Relaxed structures: R-3m KLaO2(0001) on R-3m Ca2Pt3O8(0001)

6 cells of KLaO2(0001) on 2 of Ca2Pt3O8(0001), with [1-100] along [1-210]; the film is strained by −2.9% and −2.9% in the plane and +2.1% along its normal. The learned potential PET-MAD placed the film on the substrate, for up to three pairs of terminations. DFT then relaxed up to 6 Å on each side of the interface, with the rest of the substrate held and the rest of the film rigid, and the same atoms of each slab alone.

The strained slab of R-3m KLaO2(0001) alone (18 K, 18 La and 36 O atoms), relaxed in r2SCAN+rVV10:
72
Lattice="6.2275 0 0 0 10.7864 0 0 0 32" pbc="T T F"
K 0.811 0.406 6.843
K 0.811 4.002 6.843
K 0.811 7.597 6.843
O 1.911 2.204 8.356
O 1.911 5.8 8.356
O 1.911 9.395 8.356
O 5.262 0.407 8.59
O 5.262 4.002 8.59
O 5.262 7.597 8.59
La 3.109 0.407 9.55
La 3.109 4.002 9.55
La 3.109 7.598 9.55
La 6.21 2.204 9.861
La 6.21 5.8 9.861
La 6.21 9.395 9.861
O 4.056 2.204 10.898
O 4.056 5.8 10.898
O 4.056 9.395 10.898
O 1.095 0.407 11.013
O 1.095 4.002 11.013
O 1.095 7.598 11.013
K 5.182 0.406 12.855
K 2.068 2.204 12.855
K 5.182 4.001 12.855
K 2.068 5.799 12.855
K 5.182 7.597 12.855
K 2.068 9.395 12.855
O 3.106 0.407 14.752
O 6.22 2.204 14.752
O 3.106 4.002 14.752
O 6.22 5.8 14.752
O 3.106 7.597 14.752
O 6.22 9.395 14.752
La 1.03 0.406 16.001
La 4.144 2.203 16.001
La 1.03 4.001 16.001
La 4.144 5.799 16.001
La 1.03 7.596 16.001
La 4.144 9.394 16.001
O 5.182 0.406 17.251
O 2.068 2.203 17.251
O 5.182 4.001 17.251
O 2.068 5.799 17.251
O 5.182 7.596 17.251
O 2.068 9.394 17.251
K 3.106 0.406 19.147
K 6.22 2.204 19.147
K 3.106 4.001 19.147
K 6.22 5.799 19.147
K 3.106 7.597 19.147
K 6.22 9.395 19.147
O 0.979 0.404 20.973
O 0.979 4 20.973
O 0.979 7.595 20.973
O 4.215 2.201 21.065
O 4.215 5.796 21.065
O 4.215 9.392 21.065
La 2.077 2.201 22.151
La 2.077 5.796 22.151
La 2.077 9.392 22.151
La 5.176 0.404 22.424
La 5.176 3.999 22.424
La 5.176 7.595 22.424
O 3.037 0.403 23.396
O 3.037 3.998 23.396
O 3.037 7.594 23.396
O 0.115 2.201 23.592
O 0.115 5.797 23.592
O 0.115 9.392 23.592
K 1.228 0.404 25.185
K 1.228 4 25.185
K 1.228 7.595 25.185
